Relaxed structures from a DFT study of Ru on Ga's site in GaP (F-43m)

They can include metastable forms and reference structures, such as a clean host or a free molecule. Learned potentials proposed many of the starting structures, and made any amorphous part.

A periodic cell (Ga107P108Ru, charge +1), relaxed in HSE06:
216
Lattice="0 0 16.3558 0 16.3559 0 -16.3559 0 0" pbc="T T T"
Ga -10.896 0 0
Ga -5.461 0 -0.001
Ga -8.178 2.727 -0.001
Ga -2.722 2.722 0.026
Ga -5.446 5.446 0.002
Ga 0 5.461 -0.001
Ga -13.629 8.178 -0.001
Ga -2.727 8.178 -0.001
Ga -10.909 10.91 0.003
Ga 0 10.896 0
Ga -13.632 13.632 0.024
Ga -8.178 13.629 -0.001
Ru -16.35 16.35 0.005
P -15.048 1.312 1.307
P -1.312 15.048 1.308
P -9.54 1.363 1.362
P -4.098 1.364 1.363
P -12.28 4.077 1.363
P -6.816 4.089 1.362
P -1.364 4.098 1.363
P -14.993 6.817 1.362
P -9.545 6.811 1.361
P -4.089 6.816 1.362
P -12.267 9.541 1.362
P -6.811 9.545 1.361
P -1.363 9.54 1.362
P -14.993 12.26 1.362
P -9.541 12.268 1.362
P -4.077 12.28 1.363
P -12.26 14.993 1.362
P -6.817 14.993 1.362
Ga -8.178 0 2.726
Ga -2.726 0.028 2.724
Ga -10.904 2.724 2.723
Ga -5.459 2.733 2.731
Ga -0.028 2.726 2.724
Ga -13.633 5.453 2.723
Ga -8.179 5.453 2.725
Ga -2.733 5.459 2.731
Ga -10.904 8.177 2.725
Ga -5.453 8.179 2.725
Ga 0 8.178 2.726
Ga -13.625 10.899 2.731
Ga -8.177 10.904 2.725
Ga -2.724 10.904 2.723
Ga -16.331 13.632 2.723
Ga -10.898 13.625 2.731
Ga -5.453 13.633 2.723
Ga -13.632 16.332 2.723
P -12.28 1.364 4.075
P -6.816 1.363 4.088
P -1.364 1.364 4.096
P -14.992 4.077 4.075
P -9.544 4.088 4.087
P -4.09 4.091 4.089
P -12.269 6.813 4.087
P -6.816 6.816 4.088
P -1.363 6.816 4.088
P -14.994 9.541 4.088
P -9.541 9.541 4.088
P -4.087 9.544 4.087
P -12.266 12.266 4.089
P -6.813 12.269 4.087
P -1.364 12.28 4.075
P -14.993 14.993 4.095
P -9.541 14.994 4.088
P -4.077 14.992 4.075
Ga -5.447 0.005 5.446
Ga -0.005 5.447 5.446
Ga -16.353 10.91 5.446
Ga -10.909 16.353 5.446
Ga 0 0 5.46
Ga -13.632 2.724 5.452
Ga -8.18 2.726 5.452
Ga -2.732 2.732 5.458
Ga -10.904 5.452 5.451
Ga -5.454 5.454 5.454
Ga -13.63 8.177 5.452
Ga -8.178 8.178 5.452
Ga -2.726 8.18 5.452
Ga -10.902 10.902 5.453
Ga -5.452 10.904 5.451
Ga -13.625 13.625 5.457
Ga -8.177 13.63 5.452
Ga -2.723 13.633 5.452
P -14.993 1.363 6.816
P -9.545 1.361 6.81
P -4.089 1.363 6.815
P -12.269 4.088 6.812
P -6.816 4.088 6.815
P -1.363 4.089 6.815
P -14.994 6.811 6.81
P -9.542 6.815 6.814
P -4.088 6.816 6.815
P -12.268 9.541 6.815
P -6.815 9.542 6.814
P -1.361 9.545 6.81
P -14.994 12.268 6.814
P -9.541 12.268 6.815
P -4.087 12.269 6.812
P -12.267 14.994 6.814
P -6.811 14.994 6.81
P -1.363 14.993 6.816
Ga -13.629 0 8.177
Ga -8.178 0.002 8.178
Ga -2.727 0 8.177
Ga -10.903 2.726 8.176
Ga -5.453 2.726 8.179
Ga 0 2.727 8.177
Ga -13.63 5.453 8.176
Ga -8.178 5.453 8.177
Ga -2.726 5.453 8.179
Ga -10.904 8.178 8.177
Ga -5.453 8.178 8.177
Ga -0.002 8.178 8.178
Ga -13.63 10.904 8.178
Ga -8.178 10.904 8.177
Ga -2.726 10.903 8.176
Ga -10.904 13.63 8.178
Ga -5.453 13.63 8.176
Ga 0 13.629 8.177
P -12.267 1.363 9.539
P -6.81 1.361 9.545
P -1.364 1.364 9.538
P -14.994 4.089 9.539
P -9.54 4.088 9.54
P -4.087 4.087 9.543
P -12.268 6.816 9.54
P -6.815 6.815 9.541
P -1.361 6.81 9.545
P -14.994 9.545 9.544
P -9.542 9.542 9.541
P -4.088 9.54 9.54
P -12.269 12.269 9.542
P -6.816 12.268 9.54
P -1.363 12.267 9.539
P -14.993 14.993 9.538
P -9.545 14.994 9.544
P -4.089 14.994 9.539
Ga -10.909 0.005 10.909
Ga 0 0 10.894
Ga -13.624 2.733 10.896
Ga -8.176 2.726 10.902
Ga -2.724 2.724 10.904
Ga -16.353 5.446 10.91
Ga -10.902 5.454 10.901
Ga -5.452 5.452 10.904
Ga -13.63 8.179 10.903
Ga -8.178 8.178 10.903
Ga -2.726 8.176 10.902
Ga -10.904 10.904 10.903
Ga -5.454 10.902 10.901
Ga -0.005 10.91 10.909
Ga -13.633 13.633 10.902
Ga -8.179 13.63 10.903
Ga -2.733 13.624 10.896
Ga -5.446 16.353 10.91
P -14.993 1.364 12.258
P -9.541 1.363 12.266
P -4.074 1.363 12.281
P -12.266 4.091 12.265
P -6.812 4.087 12.268
P -1.363 4.074 12.281
P -14.994 6.816 12.266
P -9.54 6.816 12.267
P -4.087 6.812 12.268
P -12.269 9.544 12.268
P -6.816 9.54 12.267
P -1.363 9.541 12.266
P -14.992 12.28 12.279
P -9.544 12.269 12.268
P -4.09 12.266 12.265
P -12.28 14.992 12.279
P -6.816 14.994 12.266
P -1.364 14.993 12.257
Ga -13.631 0.028 13.629
Ga -8.178 0 13.628
Ga -16.329 2.722 13.633
Ga -10.898 2.732 13.623
Ga -5.452 2.724 13.632
Ga -13.624 5.459 13.623
Ga -8.176 5.453 13.629
Ga -2.724 5.452 13.632
Ga -10.903 8.18 13.629
Ga -5.453 8.176 13.629
Ga 0 8.178 13.628
Ga -13.632 10.904 13.632
Ga -8.18 10.903 13.629
Ga -2.732 10.898 13.623
Ga -10.904 13.633 13.632
Ga -5.459 13.624 13.623
Ga -0.028 13.632 13.629
Ga -2.722 16.33 13.633
P -12.259 1.364 14.992
P -6.817 1.364 14.992
P -14.993 4.098 14.991
P -9.541 4.089 14.992
P -4.074 4.074 14.992
P -12.267 6.816 14.992
P -6.81 6.81 14.994
P -1.364 6.817 14.992
P -14.993 9.54 14.992
P -9.545 9.545 14.994
P -4.089 9.541 14.992
P -12.28 12.28 14.992
P -6.816 12.267 14.992
P -1.364 12.259 14.992
P -15.048 15.048 15.043
P -9.54 14.993 14.992
P -4.098 14.993 14.991
P -1.302 1.302 15.054
Ga -13.631 2.726 16.327
Ga -2.726 13.632 16.327
Ga -10.909 5.447 16.351
Ga -8.178 8.178 16.354
Ga -5.447 10.91 16.351

A periodic cell (Ga107P108Ru, net moment 1 μB), relaxed in HSE06:
216
Lattice="0 0 16.3558 0 16.3559 0 -16.3559 0 0" pbc="T T T"
Ga -8.177 2.725 0
Ga -10.916 5.439 -0.001
Ga -13.63 8.176 0.002
Ga -8.181 8.181 0.001
Ga -2.725 8.178 0
Ga -16.351 10.904 0.004
Ga -10.903 10.903 0.004
Ga -5.438 10.916 -0.001
Ga -13.623 13.624 0.019
Ga -8.175 13.63 0.002
Ga -10.903 16.351 0.005
P -15.039 1.245 1.314
P -1.246 15.042 1.313
P -9.539 1.361 1.364
P -4.083 1.365 1.356
P -12.288 4.065 1.359
P -6.813 4.088 1.362
P -1.365 4.083 1.356
P -14.994 6.812 1.362
P -9.545 6.807 1.361
P -4.088 6.814 1.362
P -12.263 9.536 1.365
P -6.806 9.546 1.361
P -1.361 9.54 1.363
P -14.983 12.255 1.372
P -9.535 12.264 1.365
P -4.064 12.289 1.359
P -12.254 14.983 1.372
P -6.812 14.994 1.362
Ga -8.175 -0.001 2.726
Ga -2.69 0.006 2.693
Ga -10.907 2.72 2.725
Ga -5.448 2.724 2.723
Ga -0.005 2.689 2.693
Ga -13.633 5.444 2.722
Ga -8.178 5.449 2.725
Ga -2.723 5.448 2.723
Ga -16.354 8.176 2.726
Ga -10.902 8.172 2.727
Ga -5.448 8.178 2.725
Ga -13.623 10.895 2.733
Ga -8.172 10.902 2.727
Ga -2.72 10.908 2.724
Ga -16.337 13.628 2.727
Ga -10.894 13.623 2.733
Ga -5.444 13.634 2.722
Ga -13.626 16.337 2.728
P -12.268 1.358 4.087
P -6.812 1.362 4.087
P -1.359 1.36 4.09
P -14.997 4.064 4.067
P -9.543 4.086 4.086
P -4.087 4.088 4.087
P -12.269 6.808 4.087
P -6.815 6.815 4.086
P -1.362 6.812 4.086
P -14.991 9.536 4.092
P -9.538 9.539 4.088
P -4.085 9.544 4.086
P -12.262 12.263 4.093
P -6.807 12.269 4.087
P -1.357 12.27 4.086
P -14.983 14.984 4.1
P -9.535 14.991 4.093
P -4.064 14.997 4.067
Ga -5.438 0.001 5.439
Ga -13.631 2.72 5.448
Ga -8.179 2.724 5.45
Ga -2.724 2.725 5.449
Ga 0 5.438 5.439
Ga -5.451 5.452 5.449
Ga -2.723 8.179 5.449
Ga -2.72 13.632 5.448
Ga -10.904 5.449 5.451
Ga -13.629 8.172 5.454
Ga -8.176 8.177 5.452
Ga -16.351 10.905 5.451
Ga -10.9 10.901 5.455
Ga -5.448 10.905 5.451
Ga -13.623 13.624 5.461
Ga -8.172 13.629 5.454
Ga -16.351 16.352 5.452
Ga -10.904 16.352 5.452
P -14.992 1.361 6.816
P -9.543 1.362 6.813
P -4.086 1.363 6.813
P -12.27 4.086 6.812
P -6.817 4.09 6.811
P -1.362 4.087 6.813
P -14.995 6.807 6.81
P -9.542 6.814 6.814
P -4.089 6.817 6.811
P -12.267 9.539 6.817
P -6.814 9.543 6.813
P -1.361 9.544 6.812
P -14.991 12.264 6.82
P -9.538 12.268 6.817
P -4.085 12.27 6.812
P -12.264 14.991 6.82
P -6.806 14.995 6.81
P -1.361 14.993 6.816
Ga -13.63 -0.001 8.18
Ga -8.181 -0.001 8.175
Ga -2.724 0 8.178
Ga -10.907 2.723 8.178
Ga -5.454 2.726 8.173
Ga 0 2.725 8.178
Ga -13.631 5.449 8.178
Ga -8.179 5.452 8.176
Ga -2.726 5.455 8.173
Ga -10.904 8.177 8.179
Ga -5.451 8.18 8.176
Ga 0.001 8.181 8.175
Ga -13.629 10.903 8.184
Ga -8.176 10.904 8.179
Ga -2.723 10.907 8.177
Ga -16.354 13.63 8.18
Ga -10.902 13.629 8.184
Ga -5.448 13.632 8.178
P -12.27 1.362 9.545
P -6.821 1.365 9.535
P -1.364 1.364 9.541
P -14.994 4.088 9.543
P -9.545 4.09 9.539
P -4.092 4.093 9.534
P -12.27 6.815 9.541
P -6.817 6.817 9.539
P -1.364 6.821 9.535
P -14.995 9.546 9.549
P -9.542 9.542 9.542
P -4.089 9.545 9.539
P -12.269 12.269 9.548
P -6.814 12.27 9.541
P -1.362 12.27 9.545
P -14.994 14.994 9.545
P -9.545 14.995 9.549
P -4.087 14.994 9.543
Ga -10.916 0.001 10.917
Ga -5.459 0.002 10.896
Ga -0.002 0.002 10.908
Ga -13.634 2.723 10.91
Ga -8.183 2.726 10.901
Ga -2.731 2.731 10.897
Ga -10.907 5.452 10.904
Ga -5.454 5.455 10.901
Ga -0.002 5.459 10.897
Ga -13.631 8.178 10.907
Ga -8.179 8.179 10.904
Ga -2.726 8.183 10.901
Ga -10.904 10.905 10.907
Ga -5.451 10.908 10.904
Ga 0 10.916 10.917
Ga -13.633 13.634 10.912
Ga -8.178 13.631 10.907
Ga -2.723 13.634 10.909
P -15.001 1.364 12.275
P -9.542 1.363 12.269
P -4.103 1.372 12.252
P -12.269 4.087 12.269
P -6.822 4.093 12.263
P -1.372 4.103 12.253
P -14.994 6.813 12.268
P -9.545 6.817 12.266
P -4.092 6.822 12.263
P -12.27 9.543 12.27
P -6.817 9.545 12.266
P -1.362 9.543 12.269
P -14.996 12.289 12.291
P -9.543 12.27 12.27
P -4.087 12.269 12.268
P -12.288 14.996 12.291
P -6.813 14.994 12.268
P -1.364 15.001 12.275
Ga -8.177 0 13.631
Ga -2.742 0.013 13.615
Ga -10.905 2.725 13.631
Ga -5.459 2.731 13.625
Ga -0.013 2.74 13.617
Ga -13.633 5.447 13.632
Ga -8.183 5.455 13.63
Ga -2.731 5.459 13.625
Ga -10.906 8.178 13.632
Ga -5.454 8.183 13.63
Ga 0 8.178 13.631
Ga -13.631 10.907 13.636
Ga -8.178 10.907 13.632
Ga -2.725 10.906 13.631
Ga -10.907 13.631 13.635
Ga -5.447 13.633 13.632
Ga -13.66 0.005 13.667
Ga -0.005 13.662 13.667
P -12.264 1.36 14.996
P -6.815 1.364 14.992
P -1.388 1.385 14.975
P -15 4.082 14.991
P -9.542 4.087 14.993
P -4.105 4.105 14.983
P -12.27 6.812 14.993
P -6.821 6.821 14.991
P -1.364 6.815 14.992
P -14.992 9.54 14.995
P -9.543 9.543 14.994
P -4.087 9.543 14.993
P -12.266 12.267 14.997
P -6.811 12.27 14.993
P -1.36 12.265 14.996
P -9.539 14.992 14.994
P -4.083 15 14.991
P -15.035 15.037 15.112
Ru -0.044 0.046 16.306
Ga -13.661 2.69 16.35
Ga -2.744 2.744 16.344
Ga -2.69 13.662 16.35
Ga -5.449 0.002 16.354
Ga -0.002 5.449 16.354
Ga -5.46 5.46 16.354

A periodic cell (Ga107P108Ru, charge -1, net moment 2 μB), relaxed in HSE06:
216
Lattice="0 0 16.3558 0 16.3559 0 -16.3559 0 0" pbc="T T T"
Ga -13.676 2.688 0.035
Ga -8.18 2.722 0.002
Ga -10.914 5.441 0.006
Ga -0.004 5.441 0.004
Ga -13.631 8.176 0.002
Ga -8.176 8.18 0.001
Ga -2.725 8.177 0
Ga -16.354 10.911 -0.002
Ga -10.899 10.898 -0.002
Ga -5.437 10.919 0
Ga -8.178 13.633 0
Ga -2.67 13.678 -0.001
Ga -10.92 16.351 0.005
P -1.248 15.082 1.275
P -15.048 1.32 1.398
P -9.546 1.361 1.363
P -4.08 1.369 1.358
P -12.281 4.076 1.366
P -6.816 4.088 1.363
P -1.364 4.081 1.365
P -14.994 6.812 1.364
P -9.542 6.812 1.363
P -4.09 6.815 1.363
P -12.265 9.539 1.364
P -6.808 9.549 1.36
P -1.362 9.542 1.361
P -14.986 12.265 1.363
P -9.542 12.269 1.363
P -4.062 12.293 1.35
P -12.283 14.992 1.364
P -6.811 14.996 1.36
Ga -13.637 0.02 2.731
Ga -8.178 0 2.723
Ga -2.67 0.001 2.679
Ga -16.338 2.733 2.736
Ga -10.908 2.724 2.73
Ga -5.445 2.721 2.72
Ga -2.721 5.446 2.72
Ga -13.63 5.451 2.731
Ga -8.177 5.451 2.726
Ga -10.902 8.178 2.726
Ga -5.448 8.183 2.724
Ga 0 8.178 2.725
Ga -13.632 10.905 2.723
Ga -8.173 10.91 2.723
Ga -2.72 10.917 2.72
Ga -10.914 13.637 2.719
Ga -5.437 13.638 2.718
Ga -16.353 13.665 2.691
P -12.256 1.364 4.104
P -6.814 1.363 4.086
P -1.359 1.372 4.091
P -14.99 4.106 4.108
P -9.54 4.09 4.09
P -4.089 4.089 4.088
P -12.264 6.817 4.091
P -6.813 6.818 4.087
P -1.364 6.815 4.089
P -14.992 9.54 4.089
P -9.537 9.544 4.087
P -4.085 9.549 4.084
P -12.267 12.267 4.089
P -6.806 12.274 4.082
P -1.353 12.284 4.072
P -14.986 14.993 4.092
P -9.542 14.993 4.087
P -4.062 15.006 4.064
Ga -16.354 0.002 5.445
Ga -5.437 0 5.437
Ga -5.45 5.452 5.449
Ga -2.725 8.183 5.447
Ga -10.903 10.907 5.449
Ga -5.449 10.908 5.448
Ga 0 10.914 5.441
Ga -8.173 13.633 5.446
Ga -2.72 13.636 5.439
Ga -10.899 0.002 5.458
Ga -13.627 2.728 5.455
Ga -8.177 2.724 5.452
Ga -2.724 2.723 5.45
Ga -10.904 5.451 5.454
Ga 0 5.459 5.461
Ga -13.63 8.178 5.453
Ga -8.177 8.179 5.451
Ga -13.632 13.633 5.451
P -14.992 1.363 6.817
P -9.538 1.364 6.82
P -4.09 1.364 6.816
P -12.265 4.09 6.822
P -6.815 4.091 6.814
P -1.364 4.09 6.818
P -14.991 6.818 6.822
P -9.54 6.816 6.815
P -4.088 6.818 6.812
P -12.264 9.541 6.814
P -6.813 9.544 6.812
P -1.361 9.547 6.809
P -14.992 12.266 6.816
P -9.536 12.269 6.812
P -4.085 12.272 6.807
P -12.265 14.992 6.817
P -6.808 14.996 6.807
P -1.362 14.995 6.814
Ga -13.631 -0.001 8.18
Ga -8.176 -0.001 8.176
Ga -2.725 0 8.178
Ga -10.906 2.723 8.184
Ga -5.455 2.725 8.178
Ga -0.002 2.724 8.18
Ga -13.632 5.448 8.185
Ga -8.179 5.451 8.179
Ga -2.728 5.453 8.178
Ga -10.905 8.177 8.179
Ga -5.451 8.179 8.176
Ga -0.002 8.18 8.176
Ga -13.63 10.903 8.178
Ga -8.176 10.905 8.177
Ga -2.725 10.908 8.173
Ga -10.902 13.629 8.178
Ga -5.448 13.632 8.173
Ga 0 13.631 8.178
P -12.271 1.361 9.548
P -6.822 1.364 9.539
P -1.364 1.362 9.544
P -14.995 4.085 9.548
P -9.543 4.088 9.544
P -4.092 4.091 9.539
P -12.267 6.812 9.544
P -6.816 6.816 9.54
P -1.364 6.816 9.54
P -14.991 9.534 9.538
P -9.54 9.541 9.54
P -4.088 9.544 9.537
P -12.264 12.265 9.539
P -6.813 12.269 9.538
P -1.364 12.267 9.541
P -14.994 14.992 9.544
P -9.542 14.993 9.544
P -4.09 14.993 9.541
Ga -5.459 0.002 10.899
Ga -13.642 2.713 10.92
Ga -8.185 2.722 10.909
Ga -2.732 2.726 10.906
Ga -10.91 5.446 10.91
Ga -0.006 5.448 10.908
Ga -5.455 5.451 10.905
Ga -13.632 8.171 10.908
Ga -8.179 8.177 10.905
Ga -2.728 8.178 10.903
Ga -10.904 10.902 10.905
Ga -5.45 10.907 10.904
Ga 0 10.895 10.897
Ga -13.63 13.625 10.905
Ga -8.177 13.63 10.905
Ga -2.721 13.636 10.91
Ga -10.914 16.35 10.915
Ga -0.004 16.352 10.914
P -15.004 1.356 12.284
P -9.549 1.361 12.274
P -4.103 1.364 12.254
P -12.273 4.083 12.273
P -6.822 4.089 12.267
P -1.369 4.086 12.27
P -14.995 6.808 12.271
P -9.543 6.812 12.268
P -4.092 6.817 12.265
P -12.265 9.534 12.266
P -6.815 9.542 12.265
P -1.364 9.538 12.266
P -14.99 12.248 12.25
P -9.54 12.266 12.266
P -4.089 12.268 12.267
P -12.281 14.99 12.28
P -6.816 14.993 12.268
P -1.364 14.991 12.275
Ga -8.18 -0.002 13.634
Ga -2.722 0.025 13.63
Ga -10.925 2.711 13.644
Ga -5.453 2.728 13.628
Ga -13.642 5.436 13.642
Ga -8.185 5.447 13.634
Ga -2.732 5.45 13.63
Ga -10.906 8.172 13.633
Ga -5.455 8.178 13.631
Ga -0.002 8.175 13.632
Ga -13.627 10.901 13.628
Ga -8.177 10.904 13.632
Ga -2.724 10.906 13.633
Ga -16.338 13.62 13.623
Ga -10.908 13.626 13.632
Ga -5.445 13.636 13.635
Ga -0.036 2.701 13.655
Ga -13.675 16.321 13.668
P -1.38 1.332 15.023
P -12.293 1.352 15.004
P -6.814 1.362 14.994
P -15.004 4.071 15
P -9.55 4.082 14.995
P -4.103 4.101 14.992
P -12.271 6.808 14.995
P -6.822 6.817 14.992
P -1.364 6.812 14.994
P -14.992 9.539 14.992
P -9.538 9.536 14.992
P -4.09 9.541 14.992
P -12.256 12.252 14.992
P -6.814 12.27 14.992
P -1.359 12.265 14.984
P -15.048 14.958 15.035
P -9.546 14.993 14.995
P -4.08 14.998 14.987
Ru -16.312 0.042 16.314
Ga -2.722 2.726 16.331
Ga -13.637 13.625 16.336
Ga -5.439 0.002 16.354
Ga -5.459 5.457 16.354
